Relaxed point defects in MgTi3V2Si2O16 (C2/m)

Each is one defect in a periodic cell, named by the atoms that it adds and removes. Nearby atoms may have rearranged, and its site needn't be the most stable one. Unless it was free, the lattice is the bulk crystal's, which may come from another functional.

One interstitial H atom (HMg4O64Si8Ti12V8, charge -1, atomic moments summing to 1.8 μB), loosely relaxed in r2SCAN:
97
Lattice="-8.083 -5.4722 -0.0036 -8.083 5.4722 -0.0036 0.1028 0 -12.4408" pbc="T T T"
O -10.014 -2.751 -12.216
O -14.066 -0.002 -12.204
O -5.975 -0.001 -12.227
O -10.013 2.748 -12.217
O -8.146 -4.2 -10.759
V -9.147 -2.754 -10.815
O -12.188 -1.452 -10.776
O -4.106 -1.459 -10.773
O -8.139 -1.289 -10.769
V -13.192 -0.001 -10.809
V -5.102 0 -10.83
O -8.14 1.287 -10.769
O -12.187 1.451 -10.776
O -4.106 1.458 -10.773
V -9.146 2.754 -10.816
O -8.145 4.199 -10.76
O -10.171 -2.737 -9.479
O -6.123 -0.003 -9.491
O -10.171 2.733 -9.481
O -14.187 -0.003 -9.446
Ti -4.06 -2.742 -9.305
Ti -8.085 -0.001 -9.349
Ti -4.061 2.74 -9.303
Ti -0.002 -0.001 -9.246
O -9.895 -0.002 -9.06
O -5.875 -2.732 -9.045
O -1.831 -0.003 -9.034
O -5.876 2.728 -9.045
O -7.772 -4.086 -7.759
O -7.781 -1.351 -7.751
O -3.768 -1.365 -7.786
O -11.847 -1.335 -7.767
Si -10.859 0 -7.758
Si -2.835 -0.002 -7.769
O -11.842 1.34 -7.769
O -7.781 1.348 -7.752
O -3.768 1.361 -7.787
O -7.771 4.085 -7.758
Si -6.834 -2.719 -7.733
Si -6.835 2.715 -7.733
H -13.65 -0.037 -6.966
O -5.851 -2.739 -6.464
O -9.872 0 -6.49
O -5.852 2.739 -6.464
O -1.918 -0.002 -6.44
Ti -3.978 -2.711 -6.233
Ti -8.02 -0.002 -6.23
Ti -0.103 -0.001 -6.232
Ti -3.977 2.707 -6.233
O -14.09 -0.002 -6.101
O -10.193 -2.725 -6.015
O -6.169 -0.002 -5.974
O -10.194 2.723 -6.013
O -8.282 -4.071 -4.719
Si -9.223 -2.709 -4.737
O -12.267 -1.367 -4.694
O -4.227 -1.359 -4.685
O -8.268 -1.347 -4.713
Si -13.169 -0.001 -4.714
Si -5.181 -0.002 -4.704
O -8.268 1.344 -4.713
O -12.268 1.366 -4.695
O -4.227 1.353 -4.684
Si -9.224 2.706 -4.736
O -8.282 4.068 -4.718
O -14.256 0.001 -3.542
O -10.179 -2.726 -3.425
O -6.153 -0.001 -3.404
O -10.18 2.725 -3.424
Ti -11.993 -2.746 -3.165
Ti -16.077 -0.002 -3.232
Ti -11.993 2.742 -3.162
Ti -7.959 -0.002 -3.116
O -5.879 -2.749 -2.985
O -9.923 -0.001 -2.975
O -1.858 0 -3.002
O -5.879 2.749 -2.986
O -7.896 -4.209 -1.715
V -6.903 -2.76 -1.65
O -11.946 -1.456 -1.696
O -3.864 -1.457 -1.689
O -7.909 -1.292 -1.697
O -7.909 1.288 -1.696
O -11.945 1.451 -1.697
O -3.862 1.452 -1.689
V -6.902 2.755 -1.651
O -7.895 4.205 -1.716
V -10.944 -0.004 -1.636
V -2.862 -0.003 -1.646
O -6.035 -2.752 -0.25
O -1.987 -0.002 -0.253
O -6.034 2.75 -0.25
O -10.072 -0.002 -0.237
Mg -12.117 -2.733 -0.014
Mg -16.158 -0.001 -0.017
Mg -8.075 -0.002 -0.012
Mg -12.117 2.73 -0.014

One interstitial H atom (HMg4O64Si8Ti12V8, atomic moments summing to 0.9 μB), loosely relaxed in r2SCAN:
97
Lattice="-8.083 -5.4722 -0.0036 -8.083 5.4722 -0.0036 0.1028 0 -12.4408" pbc="T T T"
O -10.016 -2.75 -12.214
O -14.069 -0.001 -12.208
O -5.978 -0.002 -12.228
O -10.016 2.747 -12.216
O -8.152 -4.198 -10.756
V -9.152 -2.751 -10.812
O -12.191 -1.45 -10.775
O -4.109 -1.458 -10.771
O -8.147 -1.288 -10.764
V -13.204 0 -10.811
V -5.115 -0.001 -10.828
O -8.148 1.285 -10.764
O -12.19 1.449 -10.775
O -4.109 1.456 -10.771
V -9.152 2.75 -10.813
O -8.15 4.196 -10.756
O -10.184 -2.737 -9.478
O -14.197 -0.003 -9.451
O -6.131 -0.003 -9.493
O -10.183 2.733 -9.48
Ti -4.066 -2.742 -9.342
Ti -8.107 -0.001 -9.339
Ti -0.021 -0.001 -9.26
Ti -4.067 2.74 -9.343
O -9.916 -0.003 -9.051
O -5.87 -2.736 -9.043
O -1.849 -0.002 -9.028
O -5.871 2.732 -9.044
O -7.775 -4.093 -7.753
O -7.786 -1.359 -7.753
O -3.772 -1.376 -7.761
Si -2.844 -0.001 -7.757
O -7.786 1.356 -7.754
O -3.771 1.374 -7.76
O -7.774 4.091 -7.752
Si -6.84 -2.721 -7.736
O -11.852 -1.348 -7.74
Si -10.866 0 -7.737
O -11.847 1.35 -7.742
Si -6.841 2.718 -7.737
H -13.662 -0.036 -6.976
O -5.835 -2.741 -6.477
O -9.877 -0.001 -6.474
O -5.834 2.74 -6.478
O -1.914 -0.001 -6.436
Ti -3.978 -2.706 -6.232
Ti -8.02 -0.002 -6.231
Ti -0.106 -0.001 -6.229
Ti -3.977 2.702 -6.231
O -14.095 -0.003 -6.107
O -10.211 -2.732 -6.001
O -6.163 -0.001 -5.99
O -10.211 2.729 -6
O -8.279 -4.079 -4.723
Si -9.218 -2.712 -4.732
O -12.265 -1.379 -4.717
O -8.263 -1.356 -4.712
O -4.22 -1.369 -4.713
Si -13.162 -0.002 -4.729
Si -5.173 -0.002 -4.726
O -12.266 1.376 -4.718
O -8.263 1.353 -4.712
O -4.22 1.367 -4.713
Si -9.218 2.71 -4.732
O -8.279 4.077 -4.722
O -14.242 0 -3.549
O -10.182 -2.731 -3.425
O -6.13 -0.001 -3.414
O -10.183 2.729 -3.424
Ti -16.055 -0.002 -3.212
Ti -11.985 -2.744 -3.124
Ti -7.938 -0.002 -3.128
Ti -11.986 2.74 -3.125
O -5.867 -2.747 -2.987
O -9.915 0 -2.973
O -1.846 0 -2.996
O -5.867 2.746 -2.988
O -7.889 -4.206 -1.718
V -6.896 -2.753 -1.653
O -11.943 -1.454 -1.697
O -3.86 -1.455 -1.69
O -7.9 -1.29 -1.702
O -7.901 1.286 -1.701
O -11.942 1.45 -1.698
O -3.859 1.45 -1.69
V -6.895 2.748 -1.653
O -7.887 4.201 -1.719
V -10.931 -0.003 -1.637
V -2.85 -0.003 -1.646
O -6.031 -2.75 -0.252
O -1.984 -0.001 -0.25
O -6.03 2.747 -0.251
O -10.07 -0.002 -0.236
Mg -12.116 -2.734 -0.014
Mg -16.159 -0.001 -0.016
Mg -8.075 -0.002 -0.012
Mg -12.116 2.731 -0.014

One interstitial H atom (HMg8O128Si16Ti24V16, charge +1), loosely relaxed in r2SCAN:
193
Lattice="-8.083 -10.9445 -0.0036 8.083 -10.9445 0.0036 7.9802 0 12.4445" pbc="T T T"
Mg 0.011 -16.413 -0.001
Mg -4.018 -13.671 0.004
Mg -8.076 -10.944 -0.002
Mg 0.009 -10.944 0.012
Mg -4.016 -8.221 0.004
O 2.014 -16.414 0.223
O -2.012 -13.666 0.249
O 6.062 -13.685 0.22
O -6.078 -10.943 0.22
O 2.036 -10.945 0.229
O -2.01 -8.222 0.249
O 6.062 -8.204 0.22
O 2.014 -5.475 0.223
V 2.877 -16.418 1.623
V 6.922 -13.681 1.622
V -5.231 -10.945 1.631
V 2.943 -10.945 1.594
V 6.922 -8.207 1.622
V 2.877 -5.472 1.623
O 3.88 -17.883 1.679
O -0.152 -17.698 1.679
O -0.15 -15.136 1.69
O 3.892 -14.965 1.683
V -1.149 -13.68 1.65
O -4.183 -12.376 1.707
O 3.913 -12.4 1.661
O -0.147 -12.21 1.734
O 7.923 -12.224 1.685
O -0.149 -9.679 1.734
O 7.923 -9.664 1.685
O -4.175 -9.519 1.711
O 3.913 -9.49 1.661
V -1.147 -8.206 1.65
O 3.893 -6.925 1.683
O -0.149 -6.751 1.69
O -0.151 -4.19 1.679
O 3.881 -4.008 1.68
H -2.497 -10.906 2.44
O 1.86 -16.418 2.955
O -2.19 -13.675 2.967
O 5.904 -13.683 2.959
O 1.931 -10.944 2.98
O 9.924 -10.945 2.973
O -2.189 -8.214 2.966
O 5.904 -8.206 2.959
O 1.86 -5.472 2.956
Ti 3.905 -19.123 3.134
Ti -0.12 -16.429 3.123
Ti 3.942 -13.701 3.127
Ti 7.948 -10.944 3.125
Ti 3.942 -8.189 3.128
Ti -0.119 -5.458 3.124
Ti 3.904 -2.765 3.133
Ti 0.102 -10.945 3.163
O -2.042 -10.942 3.303
O 2.099 -19.151 3.395
O 6.154 -16.418 3.398
O 2.129 -13.683 3.394
O 6.143 -10.944 3.397
O 2.129 -8.206 3.394
O 6.153 -5.47 3.398
O 2.099 -2.739 3.396
Si 1.135 -19.156 4.708
O 0.194 -17.782 4.693
O 4.235 -17.784 4.693
Si 5.191 -16.417 4.709
O 0.205 -15.054 4.69
O 4.245 -15.044 4.692
Si 1.159 -13.695 4.701
O -3.878 -12.32 4.691
O 0.219 -12.306 4.665
O 4.244 -12.318 4.694
O 8.274 -12.308 4.702
Si -2.973 -10.944 4.7
Si 5.187 -10.945 4.713
O -3.878 -9.569 4.692
O 0.219 -9.584 4.666
O 4.243 -9.572 4.695
O 8.274 -9.581 4.701
Si 1.159 -8.194 4.702
O 0.205 -6.835 4.69
O 4.246 -6.846 4.692
Si 5.191 -5.472 4.709
O 0.194 -4.107 4.694
O 4.234 -4.106 4.694
Si 1.135 -2.733 4.709
O -1.858 -10.946 5.838
O 2.139 -19.148 5.966
O 6.189 -16.42 5.969
O 2.151 -13.679 5.964
O 6.187 -10.944 5.973
O 2.151 -8.209 5.965
O 6.189 -5.469 5.969
O 2.139 -2.74 5.967
Ti 3.982 -19.14 6.242
Ti -0.043 -16.419 6.223
Ti 4.006 -13.677 6.224
Ti 8.036 -10.945 6.229
Ti 4.006 -8.212 6.224
Ti -0.043 -5.471 6.223
Ti 3.982 -2.75 6.241
Ti -0.035 -10.944 6.257
O 1.816 -10.945 6.45
O 5.841 -19.157 6.456
O 1.81 -16.413 6.464
O 5.853 -13.681 6.47
O 9.888 -10.945 6.471
O 5.853 -8.208 6.47
O 1.81 -5.477 6.464
O 5.841 -2.733 6.456
Si 6.843 -19.148 7.714
O 3.756 -17.783 7.735
O 7.797 -17.784 7.735
Si 2.809 -16.408 7.725
O 7.801 -15.054 7.741
O 3.759 -15.04 7.741
Si 6.856 -13.681 7.731
O -0.296 -12.306 7.713
O 3.758 -12.314 7.736
O 7.798 -12.308 7.749
O 11.838 -12.315 7.739
Si 2.813 -10.945 7.72
Si 10.889 -10.945 7.729
O -0.296 -9.583 7.713
O 3.758 -9.575 7.736
O 7.799 -9.582 7.749
O 11.838 -9.574 7.739
Si 6.856 -8.209 7.731
O 3.76 -6.849 7.742
O 7.801 -6.836 7.741
Si 2.809 -5.481 7.725
O 3.756 -4.106 7.736
O 7.797 -4.105 7.735
Si 6.843 -2.741 7.714
O 5.886 -19.154 9.029
O 1.849 -16.412 9.036
O 5.89 -13.678 9.04
O 1.835 -10.945 9.02
O 9.933 -10.945 9.045
O 5.89 -8.212 9.04
O 1.849 -5.478 9.036
O 5.887 -2.735 9.029
Ti 4.082 -19.151 9.327
Ti 8.126 -16.418 9.328
Ti 4.086 -13.677 9.326
Ti 0.038 -10.944 9.339
Ti 8.129 -10.945 9.332
Ti 4.086 -8.212 9.326
Ti 8.126 -5.472 9.328
Ti 4.082 -2.738 9.327
O 6.151 -16.415 9.483
O 2.11 -13.675 9.485
O 10.191 -13.679 9.486
O -1.933 -10.944 9.472
O 6.155 -10.944 9.517
O 2.11 -8.213 9.486
O 10.191 -8.209 9.486
O 6.151 -5.474 9.483
O 4.121 -17.867 10.754
O 8.166 -17.697 10.765
V 5.13 -16.41 10.815
O 8.164 -15.135 10.76
O 4.124 -14.953 10.762
V 1.093 -13.683 10.82
V 9.173 -13.68 10.821
O 4.126 -12.394 10.769
O 12.206 -12.401 10.762
O 0.078 -12.226 10.757
O 8.168 -12.222 10.775
V 5.135 -10.945 10.847
V 13.213 -10.944 10.814
O 0.079 -9.663 10.757
O 8.168 -9.667 10.775
O 4.126 -9.495 10.769
O 12.206 -9.488 10.762
V 1.093 -8.206 10.821
V 9.173 -8.208 10.821
O 4.126 -6.937 10.762
O 8.164 -6.753 10.76
V 5.131 -5.479 10.815
O 8.166 -4.191 10.764
O 4.121 -4.022 10.754
O 5.99 -16.41 12.218
O 1.959 -13.677 12.219
O 10.038 -13.68 12.223
O 14.072 -10.944 12.217
O 1.96 -8.212 12.22
O 10.038 -8.209 12.223
O 5.991 -5.478 12.218
O 5.981 -10.944 12.271
Mg 12.042 -13.7 12.434
Mg 12.042 -8.189 12.434
Mg 7.992 -5.474 12.443
